Relaxed point defects in SrZnO2 (Pnma)

Each is one defect in a periodic cell, named by the atoms that it adds and removes. Nearby atoms may have rearranged, and its site needn't be the most stable one. Unless it was free, the lattice is the bulk crystal's, which may come from another functional.

One interstitial Se atom (O32SeSr16Zn16), relaxed in r2SCAN with the lattice free:
65
Lattice="5.8871 6.747 -0.0543 -5.8871 6.747 0.0543 17.5559 0 11.2554" pbc="T T T"
O 4.514 7.511 0.443
Se -2.141 4.215 0.507
O 4.409 4.215 0.512
O -1.373 7.666 0.498
Sr 6.932 7.599 1.43
Zn 4.078 2.535 1.505
Sr 1.269 4.215 1.543
Zn 4.078 5.895 1.505
Sr 1.045 7.578 1.484
Zn 4.038 8.919 1.642
Sr 0.896 10.962 1.587
Zn -1.85 6.258 1.696
O 2.602 2.508 2.788
O 2.602 5.922 2.788
O 8.423 6.013 2.784
O 2.536 9.164 2.839
O 5.528 9.245 2.913
O 5.501 2.533 2.959
O -0.359 5.932 2.968
O 5.501 5.897 2.959
Sr 9.863 4.215 4.084
Zn 7.011 2.494 4.205
Sr 4.006 4.215 4.233
Zn 7.011 5.936 4.205
Sr 9.867 7.623 4.239
Zn 7.022 9.261 4.172
Zn 7.022 12.663 4.172
Sr 3.979 7.554 4.293
O 7.366 10.962 5.145
O 7.358 4.215 5.155
O 7.341 7.612 5.222
O 13.228 7.565 5.167
O 10.137 2.539 6.097
O 10.137 5.891 6.097
O 10.16 9.266 6.138
O 10.16 12.658 6.138
Zn 10.486 0.884 7.127
Zn 10.475 4.215 7.128
Sr 13.505 5.886 7.112
Zn 10.486 7.546 7.127
Sr 13.53 9.276 7.106
Zn 10.468 10.962 7.132
Sr 7.643 5.901 7.161
Sr 7.618 9.291 7.167
O 12.013 7.561 8.338
O 17.901 7.616 8.284
O 12.034 10.962 8.308
O 11.98 4.215 8.366
O 14.922 4.215 8.509
O 14.932 7.579 8.511
O 14.928 10.962 8.517
O 9.045 7.598 8.565
Sr 16.585 2.443 9.613
Sr 16.585 5.987 9.613
Zn 13.417 4.215 9.838
Zn 13.463 7.511 9.816
Zn 19.35 7.666 9.762
Sr 16.393 9.299 9.802
Zn 13.433 10.962 9.83
Sr 10.506 5.878 9.856
O 19.193 5.961 10.745
O 12.905 5.909 10.843
O 13.306 9.216 10.799
O 18.792 9.268 10.788
O 17.101 4.215 11.146
